Relaxed structures from a DFT study of HfCp(NMe2)3 adsorbed on bare Mo(110)

They can include metastable forms and reference structures, such as a clean host or a free molecule. Learned potentials proposed many of the starting structures, and made any amorphous part.

A slab (C11H23HfMo64N3), relaxed in r2SCAN+rVV10 with the first 32 atoms held:
102
Lattice="10.8912 0 0 -3.6304 10.2683 0 0 0 31" pbc="T T F"
Mo 0.908 1.284 5
Mo 3.63 1.284 5
Mo 6.353 1.284 5
Mo 9.076 1.284 5
Mo 0 3.851 5
Mo 2.723 3.851 5
Mo 5.446 3.851 5
Mo 8.168 3.851 5
Mo -0.908 6.418 5
Mo 1.815 6.418 5
Mo 4.538 6.418 5
Mo 7.261 6.418 5
Mo -1.815 8.985 5
Mo 0.908 8.985 5
Mo 3.63 8.985 5
Mo 6.353 8.985 5
Mo 0 0 7.223
Mo 2.723 0 7.223
Mo 5.446 0 7.223
Mo 8.168 0 7.223
Mo -0.908 2.567 7.223
Mo 1.815 2.567 7.223
Mo 4.538 2.567 7.223
Mo 7.261 2.567 7.223
Mo -1.815 5.134 7.223
Mo 0.908 5.134 7.223
Mo 3.63 5.134 7.223
Mo 6.353 5.134 7.223
Mo -2.723 7.701 7.223
Mo 0 7.701 7.223
Mo 2.723 7.701 7.223
Mo 5.446 7.701 7.223
Mo 0.906 1.284 9.45
Mo 3.633 1.286 9.45
Mo 9.078 1.281 9.442
Mo -0.005 3.852 9.439
Mo 3.627 8.989 9.438
Mo 6.334 1.301 9.466
Mo 2.744 3.838 9.465
Mo 5.418 3.87 9.451
Mo 8.144 3.862 9.466
Mo -0.903 6.416 9.453
Mo 1.838 6.401 9.463
Mo 4.556 6.401 9.466
Mo 7.259 6.414 9.451
Mo -1.82 8.987 9.457
Mo 0.911 8.98 9.453
Mo 6.352 8.985 9.45
Mo 1.791 2.545 11.547
Mo 7.249 2.576 11.537
Mo 5.46 7.726 11.547
Mo 8.197 0.01 11.567
Mo 10.873 0.011 11.589
Mo 9.982 2.537 11.569
Mo -1.807 5.116 11.565
Mo 0.881 5.133 11.567
Mo -2.712 7.698 11.575
Mo -0.021 7.714 11.577
Mo 2.715 7.724 11.565
Mo -0.904 10.256 11.572
Mo 1.837 10.266 11.565
Mo 4.497 2.579 11.796
Mo 3.679 5.096 11.776
Mo 6.327 5.162 11.803
H 0.962 5.58 13.697
H 2.33 7.506 13.678
H 5.616 0.236 13.85
H 8.887 4.848 13.886
N 3.087 5.521 13.921
H 3.258 0.48 14.037
N 4.612 2.113 14.033
H 1.658 3.96 14.104
N 6.785 5.192 14.051
H 7.875 7.011 14.051
H 4.095 7.386 14.074
H 6.684 1.625 14.151
H 7.92 3.391 14.183
H 2.498 2.052 14.322
C 1.759 5.031 14.275
C 3.118 6.941 14.255
C 5.704 1.21 14.391
C 7.992 4.452 14.422
H 6.146 7.205 14.366
C 3.391 1.461 14.529
Hf 4.823 4.271 14.451
C 7.002 6.556 14.553
H 1.491 5.249 15.318
H 2.829 7.141 15.297
H 5.678 0.93 15.453
H 8.23 4.572 15.489
H 3.453 1.268 15.609
H 7.222 6.549 15.63
H 2.743 3.108 16.693
C 3.654 3.686 16.712
C 3.737 5.09 16.72
H 2.901 5.768 16.713
C 4.973 3.181 16.811
C 5.859 4.271 16.841
C 5.09 5.461 16.771
H 5.461 6.473 16.812
H 5.25 2.143 16.893
H 6.929 4.207 16.952

A slab (C11H23HfMo64N3), relaxed in r2SCAN+rVV10 with the first 32 atoms held:
102
Lattice="10.8912 0 0 -3.6304 10.2683 0 0 0 31" pbc="T T F"
Mo 0.908 1.284 5
Mo 3.63 1.284 5
Mo 6.353 1.284 5
Mo 9.076 1.284 5
Mo 0 3.851 5
Mo 2.723 3.851 5
Mo 5.446 3.851 5
Mo 8.168 3.851 5
Mo -0.908 6.418 5
Mo 1.815 6.418 5
Mo 4.538 6.418 5
Mo 7.261 6.418 5
Mo -1.815 8.985 5
Mo 0.908 8.985 5
Mo 3.63 8.985 5
Mo 6.353 8.985 5
Mo 0 0 7.223
Mo 2.723 0 7.223
Mo 5.446 0 7.223
Mo 8.168 0 7.223
Mo -0.908 2.567 7.223
Mo 1.815 2.567 7.223
Mo 4.538 2.567 7.223
Mo 7.261 2.567 7.223
Mo -1.815 5.134 7.223
Mo 0.908 5.134 7.223
Mo 3.63 5.134 7.223
Mo 6.353 5.134 7.223
Mo -2.723 7.701 7.223
Mo 0 7.701 7.223
Mo 2.723 7.701 7.223
Mo 5.446 7.701 7.223
Mo 0.883 1.275 9.422
Mo 0.003 3.843 9.449
Mo -0.903 6.416 9.438
Mo 7.253 6.419 9.45
Mo 0.912 8.983 9.446
Mo 3.639 8.975 9.446
Mo 3.615 1.288 9.452
Mo 6.338 1.294 9.451
Mo 9.051 1.305 9.465
Mo 2.745 3.848 9.463
Mo 5.446 3.834 9.488
Mo 8.152 3.863 9.463
Mo 1.83 6.407 9.458
Mo 4.558 6.407 9.465
Mo -1.808 8.984 9.452
Mo 6.346 8.993 9.452
Mo -2.699 7.743 11.534
Mo 0.013 0.005 11.565
Mo -0.886 2.558 11.597
Mo 1.806 2.589 11.589
Mo -1.769 5.156 11.555
Mo 0.858 5.195 11.56
Mo 0.028 7.706 11.595
Mo 2.706 7.673 11.561
Mo 5.412 7.731 11.605
Mo 4.537 10.24 11.565
Mo -0.906 10.254 11.561
Mo 1.791 10.255 11.552
Mo 4.591 2.504 11.733
Mo 7.248 2.581 11.734
Mo 3.644 5.088 11.723
Mo 6.402 5.2 11.703
C 3.037 3.185 13.398
H 1.912 2.813 13.495
H 8.124 0.122 13.742
H 5.962 7.872 13.686
H 9.76 1.897 13.756
H 2.508 5.365 13.808
N 7.66 2.209 13.941
H 8.155 7.193 13.903
C 3.201 4.533 14.012
H 8.621 5.483 14.048
N 6.515 5.828 13.958
H 6.396 0.51 14.097
H 4.604 6.736 14.114
H 3.874 1.258 14.213
C 3.933 2.339 14.241
H 9.264 3.585 14.156
C 7.426 0.813 14.291
C 9.031 2.535 14.327
Hf 6.093 3.737 14.311
C 5.654 6.96 14.277
C 7.87 6.22 14.354
H 7.665 0.592 15.342
C 3.78 4.383 15.299
H 5.795 7.311 15.31
H 9.239 2.309 15.38
H 7.954 6.34 15.443
C 4.164 3.043 15.476
H 3.85 5.164 16.044
N 6.888 3.885 16.261
H 4.517 2.598 16.398
H 6.121 5.835 16.537
H 7.604 1.927 16.582
C 7.305 2.813 17.134
C 6.471 4.981 17.113
H 6.494 2.509 17.821
H 8.151 3.113 17.772
H 5.65 4.681 17.789
H 7.294 5.325 17.758

A slab (C11H23HfMo64N3), relaxed in rev-vdW-DF2 with the first 32 atoms held:
102
Lattice="10.9054 0 0 -3.6351 10.2817 0 0 0 31.0403" pbc="T T F"
Mo 0.909 1.286 5.006
Mo 3.635 1.286 5.006
Mo 6.361 1.286 5.006
Mo 9.088 1.286 5.006
Mo 0 3.856 5.006
Mo 2.727 3.856 5.006
Mo 5.453 3.856 5.006
Mo 8.179 3.856 5.006
Mo -0.909 6.426 5.006
Mo 1.817 6.426 5.006
Mo 4.544 6.426 5.006
Mo 7.27 6.426 5.006
Mo -1.817 8.997 5.006
Mo 0.909 8.997 5.006
Mo 3.635 8.997 5.006
Mo 6.361 8.997 5.006
Mo 0 0 7.232
Mo 2.727 0 7.232
Mo 5.453 0 7.232
Mo 8.179 0 7.232
Mo -0.909 2.57 7.232
Mo 1.817 2.57 7.232
Mo 4.544 2.57 7.232
Mo 7.27 2.57 7.232
Mo -1.817 5.141 7.232
Mo 0.909 5.141 7.232
Mo 3.635 5.141 7.232
Mo 6.361 5.141 7.232
Mo -2.727 7.711 7.232
Mo 0 7.711 7.232
Mo 2.727 7.711 7.232
Mo 5.453 7.711 7.232
Mo -0.005 3.857 9.449
Mo 3.633 9.001 9.448
Mo 0.907 1.286 9.46
Mo 3.639 1.29 9.463
Mo 6.341 1.304 9.476
Mo 9.09 1.284 9.454
Mo 2.75 3.844 9.479
Mo 5.424 3.876 9.465
Mo 8.154 3.868 9.476
Mo -0.905 6.425 9.463
Mo 1.842 6.408 9.474
Mo 4.563 6.407 9.479
Mo 7.267 6.42 9.463
Mo -1.822 8.999 9.466
Mo 0.911 8.992 9.463
Mo 6.36 8.997 9.46
Mo 8.205 0.011 11.581
Mo 10.89 0.01 11.603
Mo 1.797 2.55 11.563
Mo 9.995 2.543 11.583
Mo 7.253 2.583 11.553
Mo -1.809 5.125 11.575
Mo 0.886 5.139 11.575
Mo -2.714 7.711 11.589
Mo -0.021 7.726 11.589
Mo 2.721 7.732 11.574
Mo 5.466 7.736 11.562
Mo -0.906 10.27 11.587
Mo 1.836 10.279 11.573
Mo 4.502 2.586 11.827
Mo 3.69 5.1 11.807
Mo 6.332 5.173 11.83
H 0.956 5.581 13.708
H 2.331 7.526 13.691
H 5.651 0.238 13.874
H 8.92 4.863 13.892
N 3.091 5.531 13.948
H 3.273 0.471 14.059
N 4.629 2.116 14.066
H 1.664 3.953 14.128
N 6.81 5.209 14.074
H 7.906 7.037 14.057
H 4.107 7.403 14.103
H 6.715 1.644 14.174
H 7.946 3.397 14.198
C 1.758 5.033 14.297
C 3.12 6.957 14.281
C 5.733 1.217 14.422
H 2.506 2.051 14.359
C 8.022 4.466 14.44
H 6.164 7.233 14.376
Hf 4.84 4.283 14.485
C 3.406 1.456 14.563
C 7.028 6.582 14.569
H 1.48 5.257 15.347
H 2.821 7.16 15.328
H 5.714 0.938 15.494
H 8.27 4.586 15.513
H 3.473 1.253 15.65
H 7.254 6.584 15.653
H 2.786 3.086 16.755
C 3.691 3.687 16.761
C 3.745 5.097 16.756
C 5.096 5.499 16.798
H 2.889 5.763 16.752
H 5.449 6.525 16.829
C 5.026 3.208 16.858
C 5.892 4.322 16.876
H 5.328 2.171 16.951
H 6.971 4.282 16.985

A slab (C11H23HfMo64N3), relaxed in vdW-DF2 with the first 32 atoms held:
102
Lattice="11.1831 0 0 -3.7277 10.5435 0 0 0 31.8308" pbc="T T F"
Mo 0.932 1.318 5.134
Mo 3.727 1.318 5.134
Mo 6.523 1.318 5.134
Mo 9.319 1.318 5.134
Mo 0 3.954 5.134
Mo 2.796 3.954 5.134
Mo 5.592 3.954 5.134
Mo 8.387 3.954 5.134
Mo -0.932 6.59 5.134
Mo 1.864 6.59 5.134
Mo 4.66 6.59 5.134
Mo 7.456 6.59 5.134
Mo -1.864 9.226 5.134
Mo 0.932 9.226 5.134
Mo 3.727 9.226 5.134
Mo 6.523 9.226 5.134
Mo 0 0 7.417
Mo 2.796 0 7.417
Mo 5.592 0 7.417
Mo 8.387 0 7.417
Mo -0.932 2.636 7.417
Mo 1.864 2.636 7.417
Mo 4.66 2.636 7.417
Mo 7.456 2.636 7.417
Mo -1.864 5.272 7.417
Mo 0.932 5.272 7.417
Mo 3.727 5.272 7.417
Mo 6.523 5.272 7.417
Mo -2.796 7.907 7.417
Mo 0 7.907 7.417
Mo 2.796 7.907 7.417
Mo 5.592 7.907 7.417
Mo 0.929 1.322 9.702
Mo 3.731 1.325 9.708
Mo 6.497 1.337 9.72
Mo 9.322 1.316 9.698
Mo 2.832 3.939 9.734
Mo -0.003 3.955 9.692
Mo 5.558 3.978 9.726
Mo 8.361 3.971 9.721
Mo -0.931 6.592 9.699
Mo 1.893 6.57 9.722
Mo 4.685 6.56 9.735
Mo 7.451 6.583 9.709
Mo -1.869 9.229 9.704
Mo 0.931 9.224 9.698
Mo 3.726 9.228 9.69
Mo 6.52 9.226 9.702
Mo 7.443 2.647 11.841
Mo 0.902 5.269 11.847
Mo 2.787 7.936 11.846
Mo 1.875 10.528 11.85
Mo 8.412 0.01 11.875
Mo 11.165 0.014 11.895
Mo 1.847 2.623 11.861
Mo 10.25 2.613 11.879
Mo -1.844 5.267 11.854
Mo -2.782 7.908 11.876
Mo -0.024 7.922 11.876
Mo 5.602 7.928 11.857
Mo -0.929 10.53 11.874
Mo 4.612 2.661 12.181
Mo 3.819 5.204 12.191
Mo 6.489 5.304 12.181
H 2.541 7.678 14.218
H 1.081 5.648 14.287
H 5.835 0.338 14.384
H 9.073 4.916 14.425
N 4.771 2.198 14.532
N 3.222 5.653 14.454
H 8.054 7.16 14.538
H 3.398 0.555 14.557
N 6.967 5.315 14.552
H 4.262 7.516 14.65
H 6.866 1.745 14.651
H 8.083 3.486 14.714
H 1.795 4.076 14.71
H 2.644 2.124 14.837
C 3.273 7.097 14.817
C 5.905 1.305 14.912
C 1.881 5.149 14.867
H 6.331 7.346 14.872
C 3.532 1.529 15.046
Hf 4.981 4.383 14.971
C 8.181 4.543 14.954
C 7.195 6.708 15.053
H 1.671 5.37 15.922
H 2.989 7.269 15.863
H 5.899 1.074 15.985
H 8.382 4.652 16.028
H 3.596 1.351 16.126
H 7.42 6.706 16.126
H 2.854 3.31 17.337
C 5.088 3.233 17.447
C 3.8 3.829 17.351
C 3.978 5.236 17.379
C 5.363 5.513 17.439
H 3.191 5.97 17.393
H 5.293 2.179 17.524
C 6.054 4.265 17.488
H 5.805 6.493 17.508
H 7.117 4.127 17.601
